Relaxed structures from a DFT study of randomly placed interstitial H atoms in Rh (Fm-3m); 2.9 per 100 lattice sites

They can include metastable forms, forms that only their symmetry keeps from distorting, and reference structures, such as a clean host or a free molecule. Many lattices were held, and may come from another functional. Learned potentials proposed many of the starting structures, and made any amorphous part.

A periodic cell (6 H and 208 Rh atoms), relaxed in PBEsol with the lattice free:
214
Lattice="3.7858 -9.4502 9.452 3.7832 -7.5692 -11.3504 13.2386 5.6696 0.0042" pbc="T T T"
Rh 17.015 -1.907 -11.338
Rh 5.675 -7.571 -9.457
Rh 7.567 -5.681 -9.455
Rh 11.349 -5.721 -9.459
Rh 9.416 -3.787 -9.455
H 11.342 -3.792 -9.453
Rh 13.277 -3.79 -9.459
Rh 17.021 -3.791 -9.457
Rh 15.132 -1.895 -9.457
Rh 5.672 -9.452 -7.578
Rh 9.467 -9.452 -7.576
Rh 3.786 -7.562 -7.571
Rh 7.569 -7.566 -7.57
Rh 11.351 -7.572 -7.564
Rh 5.676 -5.675 -7.566
Rh 9.452 -5.685 -7.558
Rh 13.247 -5.687 -7.56
Rh 17.02 -5.684 -7.574
Rh 7.564 -3.786 -7.56
Rh 15.13 -3.789 -7.567
Rh 13.245 -1.894 -7.56
Rh 15.134 -0.007 -7.567
Rh 11.347 -3.79 -7.526
Rh 5.642 -11.357 -5.685
H 7.565 -11.352 -5.682
Rh 9.501 -11.344 -5.682
Rh 11.356 -9.453 -5.677
Rh 7.572 -9.416 -5.679
Rh 5.681 -7.556 -5.684
Rh 9.465 -7.564 -5.675
Rh 13.241 -7.57 -5.676
Rh 17.017 -7.578 -5.681
Rh 3.788 -5.671 -5.682
Rh 7.568 -5.674 -5.674
Rh 11.349 -5.683 -5.67
Rh 15.125 -5.686 -5.682
Rh 5.679 -3.783 -5.676
Rh 9.453 -3.789 -5.67
Rh 13.24 -3.791 -5.676
Rh 17.022 -3.785 -5.714
Rh 7.566 -1.897 -5.673
Rh 11.339 -1.9 -5.676
Rh 15.131 -1.895 -5.685
Rh 13.235 -0.003 -5.71
Rh 9.468 -13.207 -3.78
Rh 11.357 -11.344 -3.784
Rh 15.131 -11.345 -3.791
Rh 13.242 -9.456 -3.787
Rh 17.019 -9.462 -3.787
Rh 5.71 -9.449 -3.779
Rh 9.47 -9.447 -3.778
Rh 7.572 -7.557 -3.783
Rh 11.351 -7.567 -3.783
Rh 15.127 -7.572 -3.786
Rh 18.908 -7.579 -3.777
Rh 3.786 -7.525 -3.786
Rh 5.681 -5.668 -3.785
Rh 9.46 -5.676 -3.782
Rh 13.237 -5.683 -3.782
Rh 17.019 -5.721 -3.781
Rh 3.789 -3.779 -3.782
Rh 7.567 -3.785 -3.783
Rh 11.343 -3.79 -3.781
Rh 15.094 -3.79 -3.781
H 17.023 -3.79 -3.781
Rh 5.681 -1.895 -3.783
Rh 9.453 -1.899 -3.78
Rh 13.235 -1.931 -3.779
Rh 7.569 -0.006 -3.783
Rh 11.305 -0.003 -3.778
H 13.236 -0.003 -3.776
Rh 15.166 0 -3.779
Rh 13.236 1.926 -3.777
Rh 7.57 -11.349 -3.748
Rh 9.461 -15.131 -1.856
Rh 7.563 -13.236 -1.887
Rh 11.356 -13.231 -1.893
Rh 15.132 -13.239 -1.937
Rh 5.68 -11.357 -1.888
Rh 9.465 -11.342 -1.888
Rh 13.235 -11.338 -1.903
Rh 17.027 -11.343 -1.902
Rh 11.352 -9.453 -1.892
Rh 15.131 -9.456 -1.898
Rh 18.912 -9.463 -1.89
Rh 7.576 -9.449 -1.891
Rh 5.685 -7.552 -1.89
Rh 9.463 -7.561 -1.892
Rh 13.239 -7.567 -1.893
Rh 17.021 -7.573 -1.89
Rh 3.788 -5.667 -1.887
Rh 7.57 -5.67 -1.893
Rh 11.348 -5.678 -1.891
Rh 15.123 -5.687 -1.885
Rh 1.899 -3.775 -1.883
Rh 5.679 -3.781 -1.892
Rh 9.459 -3.787 -1.892
Rh 13.235 -3.791 -1.884
Rh 17.02 -3.786 -1.854
Rh 3.791 -1.896 -1.89
Rh 7.568 -1.897 -1.893
Rh 11.34 -1.902 -1.882
Rh 15.13 -1.894 -1.875
Rh 5.681 -0.008 -1.893
Rh 9.453 -0.006 -1.887
Rh 11.338 1.896 -1.882
Rh 13.234 3.778 -1.883
Rh 13.237 -0.002 -1.847
Rh 7.568 -15.128 -0.003
Rh 9.462 -13.234 0.001
Rh 7.579 -11.351 -0.008
Rh 11.349 -11.341 -0.001
Rh 15.133 -11.307 -0.004
Rh 5.681 -9.454 -0.039
Rh 9.465 -9.451 -0.004
Rh 13.238 -9.453 -0.003
Rh 17.025 -9.457 -0.004
Rh 3.778 -7.553 -0.007
Rh 7.577 -7.552 -0.008
Rh 11.352 -7.564 -0.001
Rh 15.13 -7.567 -0.002
Rh 18.915 -7.573 -0.004
Rh 5.678 -5.665 -0.006
Rh 9.461 -5.671 -0.001
Rh 13.237 -5.678 0.002
Rh 17.016 -5.687 -0.006
Rh 3.785 -3.78 -0.001
Rh 7.57 -3.78 -0.003
Rh 11.348 -3.787 0.001
Rh 15.123 -3.787 0.001
Rh 1.892 -1.894 0.004
Rh 5.678 -1.893 -0.004
Rh 9.458 -1.896 0
Rh 13.236 -1.899 0.005
Rh 3.792 -0.009 0.006
Rh 7.567 -0.008 -0.003
Rh 11.344 -0.004 0.005
Rh 15.132 -0.002 0.007
Rh 5.67 1.882 -0.004
Rh 9.46 1.88 -0.007
Rh 13.238 1.89 0.006
Rh 11.348 3.779 0
Rh 7.574 -13.238 1.886
Rh 5.678 -11.386 1.884
Rh 9.464 -11.347 1.889
Rh 13.234 -11.34 1.895
H 5.674 -9.457 1.888
Rh 7.612 -9.453 1.887
Rh 11.352 -9.454 1.889
Rh 15.127 -9.454 1.89
Rh 9.465 -7.558 1.889
Rh 13.239 -7.566 1.89
Rh 17.019 -7.565 1.886
Rh 5.679 -7.521 1.885
Rh 3.78 -5.671 1.884
Rh 7.575 -5.665 1.888
Rh 11.35 -5.673 1.891
Rh 15.125 -5.679 1.891
Rh 1.888 -3.782 1.886
Rh 5.68 -3.777 1.885
Rh 9.46 -3.78 1.89
Rh 13.237 -3.786 1.893
Rh 16.981 -3.786 1.89
Rh 3.784 -1.887 1.887
Rh 7.569 -1.892 1.888
Rh 11.348 -1.894 1.892
Rh 15.126 -1.892 1.892
Rh 5.673 -0.003 1.891
Rh 9.46 -0.006 1.891
Rh 13.237 -0.003 1.892
Rh 11.348 1.886 1.891
Rh 3.784 -3.778 3.738
Rh 5.683 -13.23 3.772
Rh 7.58 -11.351 3.783
Rh 5.678 -9.457 3.811
Rh 9.468 -9.453 3.783
Rh 13.238 -9.455 3.778
Rh 3.774 -7.56 3.778
Rh 7.581 -7.555 3.783
Rh 11.353 -7.563 3.78
Rh 15.122 -7.557 3.775
Rh 5.684 -5.671 3.772
Rh 9.463 -5.67 3.779
Rh 13.236 -5.673 3.782
Rh 17.015 -5.679 3.783
Rh 7.573 -3.777 3.777
Rh 11.347 -3.781 3.781
Rh 15.123 -3.785 3.783
Rh 9.46 -1.89 3.781
Rh 13.234 -1.895 3.781
Rh 11.347 -0.003 3.78
Rh 15.121 -0.011 3.774
Rh 5.68 -7.562 5.634
Rh 5.682 -11.347 5.668
Rh 7.582 -9.461 5.665
Rh 9.467 -7.563 5.666
Rh 13.236 -7.559 5.671
Rh 3.777 -5.706 5.663
Rh 7.579 -5.666 5.664
Rh 11.349 -5.67 5.669
Rh 15.124 -5.669 5.673
Rh 9.46 -3.778 5.671
Rh 13.234 -3.782 5.671
Rh 17.013 -3.791 5.669
Rh 11.346 -1.891 5.671
Rh 15.122 -1.899 5.669
Rh 5.68 -9.494 7.564
Rh 3.744 -7.567 7.566
H 5.674 -7.567 7.565
Rh 7.611 -7.563 7.56
Rh 11.351 -7.566 7.558
Rh 9.46 -5.666 7.558
Rh 13.24 -5.67 7.559
Rh 15.126 -3.786 7.564

A periodic cell (6 H and 208 Rh atoms), relaxed in PBEsol with the lattice free:
214
Lattice="3.784 -7.5649 -11.3462 -11.3507 3.7835 -7.5643 7.5666 11.3478 -3.7827" pbc="T T T"
Rh -1.887 3.741 -20.798
H -1.886 5.671 -20.8
Rh 0.046 5.673 -20.801
Rh -5.666 -1.89 -18.908
Rh -3.78 -0.002 -18.909
Rh -1.89 1.887 -18.905
Rh -3.789 3.774 -18.901
Rh 0.007 3.775 -18.902
Rh -1.89 5.674 -18.869
Rh 1.894 5.673 -18.909
Rh 0.01 7.575 -18.904
Rh -5.667 -3.779 -17.019
Rh -7.554 -1.885 -17.017
Rh -3.779 -1.891 -17.018
Rh -5.67 0.003 -17.02
Rh -1.891 0 -17.021
Rh -3.783 1.891 -17.02
Rh -0.001 1.89 -17.022
Rh 3.776 1.894 -17.024
Rh -1.892 3.779 -17.016
Rh 1.888 3.783 -17.022
Rh 5.664 3.78 -17.026
Rh -3.785 5.674 -17.015
Rh 0 5.676 -17.018
Rh 3.774 5.674 -17.024
Rh -1.89 7.571 -17.015
Rh 1.888 7.565 -17.022
Rh 0 9.461 -17.021
Rh 5.669 5.675 -15.166
Rh -3.786 -3.782 -15.131
Rh -0.01 -3.774 -15.138
Rh -5.673 -1.889 -15.13
Rh -1.893 -1.891 -15.131
Rh 1.888 -1.886 -15.135
Rh -7.562 0.005 -15.129
Rh -3.784 0.001 -15.133
Rh -0.002 -0.001 -15.134
Rh 3.778 0 -15.129
Rh -5.676 1.893 -15.131
Rh -1.896 1.891 -15.134
Rh 1.891 1.891 -15.134
Rh 5.663 1.895 -15.13
Rh -3.785 3.783 -15.13
Rh -0.003 3.786 -15.132
Rh 3.771 3.776 -15.138
Rh 7.559 3.78 -15.134
Rh -5.672 5.671 -15.128
Rh -1.893 5.675 -15.128
Rh 1.883 5.673 -15.134
Rh -3.781 7.564 -15.126
Rh -0.006 7.567 -15.129
Rh 3.772 7.568 -15.139
Rh -1.89 9.458 -15.127
Rh 1.881 9.45 -15.137
Rh -0.002 1.891 -13.28
Rh -0.04 -5.669 -13.243
H 1.89 -5.669 -13.24
Rh -1.899 -3.777 -13.243
Rh 1.892 -3.739 -13.24
Rh -3.788 -1.895 -13.243
Rh -0.005 -1.89 -13.243
Rh 3.786 -1.889 -13.238
Rh -9.455 0.003 -13.235
Rh -5.681 0.002 -13.243
Rh -1.899 -0.007 -13.248
Rh 1.897 -0.006 -13.245
Rh 5.67 -0.005 -13.235
Rh -7.566 1.894 -13.239
Rh -3.789 1.896 -13.247
Rh 3.78 1.886 -13.241
Rh 7.531 1.891 -13.234
Rh 5.67 3.746 -13.236
Rh -5.677 3.784 -13.239
Rh -1.9 3.79 -13.247
Rh 1.894 3.785 -13.245
Rh 9.465 3.818 -13.234
Rh -3.785 5.674 -13.238
Rh -0.004 5.676 -13.242
Rh 3.74 5.673 -13.238
H 5.663 5.673 -13.231
Rh 7.601 5.679 -13.234
Rh -5.67 7.559 -13.238
Rh -1.894 7.566 -13.239
Rh 1.881 7.567 -13.239
Rh 5.678 7.602 -13.236
Rh 3.777 9.419 -13.237
Rh -3.778 9.452 -13.238
Rh -0.005 9.454 -13.238
Rh -1.89 11.35 -13.239
Rh -1.89 -1.898 -11.355
Rh -3.789 -0.002 -11.388
Rh -5.684 1.9 -11.355
Rh -1.926 1.899 -11.353
Rh -3.788 3.791 -11.351
Rh -3.772 11.34 -11.351
Rh -1.886 13.24 -11.351
Rh 1.898 -5.667 -11.313
Rh 0.001 -3.768 -11.346
Rh 3.795 -3.773 -11.34
Rh 1.899 -1.889 -11.343
Rh 5.677 -1.893 -11.345
Rh -7.571 0.002 -11.35
Rh 0.003 -0.038 -11.347
Rh 3.786 -0.005 -11.345
Rh -9.455 1.895 -11.347
H -0.007 1.892 -11.341
Rh 1.932 1.889 -11.345
Rh 5.674 1.887 -11.339
Rh -7.564 3.786 -11.346
Rh -0.001 3.825 -11.346
Rh 3.779 3.778 -11.339
Rh 7.569 3.783 -11.33
Rh -5.674 5.676 -11.346
Rh -1.897 5.68 -11.348
Rh 1.89 5.675 -11.343
Rh 5.678 5.673 -11.304
Rh 9.465 5.68 -11.338
Rh -3.783 7.565 -11.348
Rh -0.004 7.566 -11.348
Rh 3.777 7.568 -11.338
Rh 7.579 7.575 -11.336
Rh -5.668 9.446 -11.342
Rh 1.882 9.449 -11.34
Rh -1.891 9.455 -11.348
Rh -0.003 11.348 -11.345
Rh 1.9 -3.774 -9.451
Rh 3.788 -1.89 -9.454
Rh -5.718 0.001 -9.455
H -3.788 0 -9.45
Rh 5.678 -0.002 -9.454
Rh -7.569 1.897 -9.457
Rh -3.788 1.935 -9.453
Rh 3.79 1.889 -9.451
Rh -9.451 3.783 -9.456
Rh -5.68 3.789 -9.456
Rh 5.679 3.777 -9.451
Rh -7.562 5.676 -9.454
Rh -3.784 5.679 -9.456
Rh -0.002 5.679 -9.453
Rh 3.783 5.669 -9.453
Rh -5.674 7.563 -9.454
Rh -1.893 7.567 -9.458
Rh 1.888 7.564 -9.458
Rh 5.682 7.567 -9.454
Rh -7.569 9.45 -9.451
Rh -3.778 9.452 -9.456
Rh -0.003 9.455 -9.458
Rh 3.783 9.455 -9.457
Rh -1.888 11.343 -9.457
Rh 1.885 11.348 -9.456
Rh -0.001 13.238 -9.457
Rh 0.009 -1.893 -9.448
Rh -1.859 -0.005 -9.446
Rh 1.903 -0.005 -9.444
Rh 0.005 1.895 -9.412
Rh -1.896 3.795 -9.448
Rh 1.9 3.788 -9.447
Rh 7.574 5.675 -9.449
Rh -1.882 -1.895 -7.553
Rh 1.899 -1.889 -7.559
Rh 0.007 -0.001 -7.555
Rh 3.787 0.001 -7.562
Rh -5.684 1.9 -7.559
Rh -1.888 1.9 -7.554
Rh 1.899 1.891 -7.558
Rh -11.331 3.785 -7.565
Rh -7.563 3.784 -7.563
Rh -3.786 3.789 -7.563
Rh -0.001 3.788 -7.56
Rh 3.787 3.775 -7.564
Rh -5.675 5.676 -7.564
Rh -1.895 5.678 -7.565
Rh 1.884 5.666 -7.57
Rh 5.685 5.664 -7.569
Rh -3.783 7.565 -7.565
Rh -0.005 7.566 -7.57
Rh 3.783 7.562 -7.604
Rh 7.575 7.564 -7.568
Rh -1.893 9.456 -7.568
Rh 1.882 9.462 -7.575
Rh 5.684 9.46 -7.575
Rh -0.004 11.346 -7.567
Rh 3.774 11.345 -7.578
Rh -3.786 0.001 -7.523
Rh 0.006 -1.89 -5.67
Rh -1.888 -0.001 -5.672
Rh 1.897 0.002 -5.669
Rh -3.79 1.896 -5.674
Rh 0.005 1.893 -5.673
Rh 3.787 1.889 -5.671
Rh -5.677 3.785 -5.674
Rh -1.896 3.79 -5.676
Rh 1.89 3.779 -5.671
Rh 3.784 5.629 -5.674
Rh -3.787 5.677 -5.676
Rh -0.007 5.673 -5.674
Rh -1.896 7.566 -5.678
Rh 1.847 7.564 -5.677
H 3.78 7.559 -5.671
Rh 5.717 7.559 -5.678
Rh 3.776 9.493 -5.68
Rh 7.578 9.458 -5.678
Rh 5.68 11.317 -5.679
Rh 0.011 -0.004 -3.789
Rh -5.684 1.893 -3.787
Rh -1.892 1.897 -3.824
Rh 1.898 1.892 -3.784
Rh 0.005 3.791 -3.79
Rh 3.786 3.777 -3.777
Rh 1.883 5.667 -3.776
Rh 3.776 7.555 -3.75
Rh 5.684 9.46 -3.814
Rh 0.043 1.895 -1.892
Rh 1.896 3.785 -1.89

A periodic cell (6 H and 208 Rh atoms), relaxed in PBEsol with the lattice free:
214
Lattice="0.0006 7.5655 11.3465 0.0007 -11.3481 7.564 15.1334 -0.0003 0.0009" pbc="T T T"
Rh 7.566 0 0.001
Rh 11.346 0.001 0
Rh 0.002 -1.899 1.886
Rh 3.787 -1.895 1.892
Rh 7.566 -1.894 1.895
Rh 11.347 -1.896 1.892
Rh 1.902 -0.01 1.88
Rh 5.677 -0.004 1.888
Rh 9.453 -0.003 1.888
Rh 13.234 -0.01 1.88
Rh 13.202 1.891 3.739
Rh 1.894 -5.672 3.783
Rh 5.677 -5.675 3.782
Rh 0.002 -3.786 3.78
Rh 3.786 -3.785 3.783
Rh 7.566 -3.788 3.782
Rh 11.349 -3.789 3.78
Rh 1.899 -1.898 3.78
Rh 5.676 -1.895 3.783
Rh 9.455 -1.899 3.78
Rh 13.24 -1.901 3.775
Rh 0.009 -0.048 3.772
Rh 3.79 -0.008 3.78
Rh 7.56 -0.003 3.776
Rh 11.341 -0.012 3.768
H 0.005 1.896 3.777
Rh 1.94 1.887 3.778
Rh 5.677 1.888 3.778
Rh 9.449 1.892 3.77
Rh 9.452 -0.007 5.63
Rh 1.895 -7.565 5.668
Rh 5.677 -7.567 5.67
Rh 9.457 -7.566 5.671
Rh 13.24 -7.562 5.67
Rh 3.79 -5.675 5.669
Rh 7.567 -5.679 5.671
Rh 11.348 -5.676 5.67
Rh 15.13 -5.673 5.669
Rh 1.894 -3.782 5.67
Rh 5.676 -3.787 5.672
Rh 9.457 -3.791 5.666
Rh 13.242 -3.787 5.669
Rh 0.007 -1.899 5.673
Rh 3.786 -1.895 5.673
Rh 7.557 -1.902 5.665
Rh 11.353 -1.905 5.663
Rh 13.24 -0.05 5.675
Rh 1.905 -0.014 5.679
Rh 5.671 -0.004 5.67
Rh 0.042 1.886 5.706
Rh 3.791 1.887 5.677
Rh 7.549 1.892 5.659
Rh 11.317 1.89 5.661
H 13.236 1.895 5.674
Rh 1.915 3.783 5.677
Rh 1.893 -5.675 7.521
Rh 1.898 -9.46 7.554
Rh 5.679 -9.46 7.559
Rh 9.455 -9.456 7.561
Rh 13.236 -9.454 7.559
Rh 3.794 -7.575 7.552
Rh 7.568 -7.567 7.56
Rh 11.345 -7.564 7.558
Rh 15.128 -7.568 7.551
Rh 5.68 -5.677 7.558
Rh 9.457 -5.676 7.559
Rh 13.237 -5.673 7.557
Rh 3.791 -3.778 7.558
Rh 7.564 -3.788 7.561
Rh 11.351 -3.789 7.561
Rh 15.128 -3.779 7.558
Rh 1.894 -1.894 7.563
Rh 5.672 -1.897 7.565
Rh 9.457 -1.939 7.562
Rh 13.245 -1.9 7.568
Rh 0.011 -0.013 7.574
Rh 3.785 -0.003 7.568
Rh 7.52 -0.004 7.566
H 9.445 -0.03 7.572
Rh 11.383 -0.012 7.573
Rh 1.906 1.885 7.574
Rh 5.67 1.891 7.567
Rh 9.453 1.893 7.57
Rh 13.243 1.887 7.609
Rh 0.012 3.752 7.578
Rh 3.79 3.779 7.569
Rh 7.521 3.787 7.568
H 9.454 3.813 7.567
Rh 11.38 3.79 7.576
Rh 0.001 -9.459 9.409
Rh 3.795 -9.463 9.447
Rh 7.566 -9.458 9.448
Rh 11.339 -9.456 9.442
Rh 1.903 -7.598 9.443
Rh 9.453 -7.563 9.448
Rh 13.229 -7.556 9.44
Rh 7.568 -5.674 9.45
Rh 11.345 -5.671 9.449
Rh 5.682 -7.57 9.45
H 1.893 -5.672 9.453
Rh 3.828 -5.674 9.453
Rh 15.092 -5.668 9.45
Rh 5.679 -3.78 9.455
Rh 9.457 -3.785 9.456
Rh 13.237 -3.778 9.454
Rh 1.894 -3.741 9.456
Rh -0.001 -1.89 9.459
Rh 3.787 -1.888 9.458
Rh 7.559 -1.899 9.463
Rh 11.356 -1.9 9.464
Rh 1.896 -0.002 9.462
Rh 5.671 0 9.463
Rh 9.457 0 9.501
Rh 13.247 -0.007 9.466
Rh 0.009 1.885 9.466
Rh 3.785 1.889 9.462
Rh 7.552 1.893 9.474
Rh 11.361 1.89 9.477
Rh 1.903 3.774 9.467
Rh 5.672 3.783 9.464
Rh 9.456 3.786 9.505
Rh 13.24 3.778 9.474
Rh 0.003 5.674 9.499
Rh 3.788 5.674 9.461
Rh 7.559 5.683 9.468
Rh 11.353 5.684 9.472
Rh 3.799 -7.57 11.35
Rh 7.562 -7.563 11.338
Rh 11.338 -7.552 11.332
Rh 0.001 -7.526 11.342
Rh 5.682 -5.672 11.346
Rh 9.454 -5.666 11.34
Rh 13.23 -5.665 11.343
Rh 7.568 -3.779 11.346
Rh 11.345 -3.777 11.346
Rh 5.676 -1.887 11.349
Rh 9.457 -1.892 11.35
Rh 1.898 5.67 11.349
Rh 0.002 7.564 11.343
Rh 3.788 7.562 11.343
Rh 1.903 -5.669 11.382
Rh 3.795 -3.772 11.354
Rh 15.126 -3.769 11.353
Rh 1.894 -1.885 11.353
Rh 13.242 -1.889 11.35
Rh 0.003 0 11.352
Rh 3.784 0.003 11.351
Rh 7.563 0 11.353
Rh 11.354 -0.002 11.355
Rh 1.895 1.889 11.352
Rh 5.674 1.892 11.355
Rh 9.458 1.89 11.357
Rh 13.246 1.887 11.355
Rh 0.004 3.776 11.353
Rh 3.785 3.781 11.351
Rh 7.563 3.784 11.356
Rh 11.353 3.782 11.357
Rh 5.676 5.673 11.35
Rh 9.457 5.676 11.353
Rh 13.24 5.672 11.353
Rh 5.676 -7.563 13.234
Rh 9.451 -7.558 13.194
Rh 13.23 -7.522 13.235
Rh 0.002 -5.666 13.206
Rh 3.795 -5.671 13.237
Rh 7.56 -5.663 13.229
Rh 11.346 -5.659 13.229
Rh 1.901 -3.769 13.235
Rh 5.679 -3.777 13.238
Rh 9.455 -3.776 13.235
Rh 13.233 -3.769 13.235
Rh 0.001 -1.884 13.238
Rh 3.787 -1.886 13.24
Rh 7.566 -1.887 13.239
Rh 11.349 -1.888 13.24
Rh 1.894 0.004 13.242
Rh 5.675 0.001 13.241
Rh 9.459 -0.002 13.241
Rh 13.243 0.001 13.242
Rh 0.003 1.89 13.241
Rh 3.786 1.892 13.241
Rh 7.566 1.89 13.242
Rh 11.351 1.889 13.241
Rh 1.895 3.779 13.24
Rh 5.676 3.782 13.242
Rh 9.458 3.78 13.241
Rh 13.243 3.777 13.24
H 0.006 -5.67 15.14
Rh 1.938 -5.671 15.132
Rh 5.675 -5.668 15.13
Rh 13.205 -5.664 15.137
Rh 9.454 -5.625 15.134
Rh 3.79 -3.776 15.129
Rh 7.563 -3.777 15.129
Rh 11.349 -3.771 15.132
Rh 0.003 -3.737 15.132
Rh 1.898 -1.884 15.129
Rh 5.678 -1.888 15.127
Rh 9.457 -1.888 15.129
Rh 13.239 -1.885 15.131
Rh 0.003 0.004 15.13
Rh 3.786 0.003 15.129
Rh 7.568 0.001 15.128
Rh 11.35 0.001 15.129
Rh 9.458 1.888 15.126
Rh 13.243 1.89 15.128
Rh 1.903 -3.775 17.024
Rh 5.677 -3.782 17.019
Rh 9.456 -3.776 17.027
Rh 13.236 -3.773 17.028
Rh 0.002 -1.886 17.02
Rh 3.789 -1.891 17.014
Rh 7.566 -1.89 17.016
Rh 11.348 -1.887 17.019
